Computed properties of CaGeC (P4/nmm)

CaGeC was built from CaGeN (P4/nmm; itself a constructed crystal) by replacing N by C.

Structure relaxed by r2SCAN in our DFT code. Relaxed separately: PBEsol (our DFT code).

Computing times, on virtual CPUs of a shared AMD EPYC server
Method | k-points | One run
r2SCAN (our DFT code) | 10×10×5 | 39 s on 1 CPU
PBEsol (our DFT code) | 10×10×5 | 22 s on 1 CPU
SCAN (VASP) | 10×10×5 | not given
HSE06 (our DFT code) | 8×8×4 | 50 s on 2 CPUs
HISS (our DFT code) | 8×8×4 | 55 s on 2 CPUs
One run is the wall time to compute the 6-atom cell from scratch, at fixed geometry with those k-points, plus any analysis of its bands, orbitals and charges, which differs between methods.

The formation energy's elemental references include diamond-cubic C. The plasma energy is the unscreened one, from the bands' slopes on the Fermi surface, which was sampled on a fine grid of its own, and not on the k-mesh. It is not the plasmon's energy, which is shifted by transitions between bands. Among metals that have been measured, Drude fits to optical data mostly come within 10% of such values for simple and noble metals. They are up to about 40% lower for transition metals and their compounds, and lower still for strongly correlated ones. The mean over directions is a root mean square. The resistivity is only the part that phonons cause in a perfect, ordered crystal, by the Boltzmann equation with harmonic phonons and no thermal expansion. In tests, half of 74 compounds measured 1.1 to 2 times r2SCAN's value, or 1.2 to 2.1 times PBEsol's, in part from their defects. A quarter measured more, carbides often several times as much, and a few about a third less than was computed. The mean over directions is the inverse of the mean conductivity, and is near a polycrystal's value.

The crystal is tetragonal (P4/nmm). Its primitive cell in extended XYZ format, in Å:
6
Lattice="3.7648 0 0 0 3.7648 0 0 0 7.578" pbc="T T T"
C 1.882 0 6.222
C 0 1.882 1.356
Ca 1.882 0 1.204
Ca 0 1.882 6.374
Ge 1.882 0 4.42
Ge 0 1.882 3.158

At 0 K, r2SCAN finds no imaginary vibration in a supercell of 192 atoms. In r2SCAN it is unstable against its elements.

Formation energy (eV/atom): r2SCAN gives 0.069, PBEsol gives 0.149
Volume per atom (Å³): r2SCAN gives 17.90, PBEsol gives 17.23
Resistivity from phonons at 300 K (mean over directions), in μΩ cm: r2SCAN gives 38.0, PBEsol gives 31.7
Drude plasma energy (mean over directions), in eV: r2SCAN gives 2.37, PBEsol gives 2.89

It has no band gap in r2SCAN, and the states at the Fermi level are mainly C p. It has none in HSE06 or HISS either.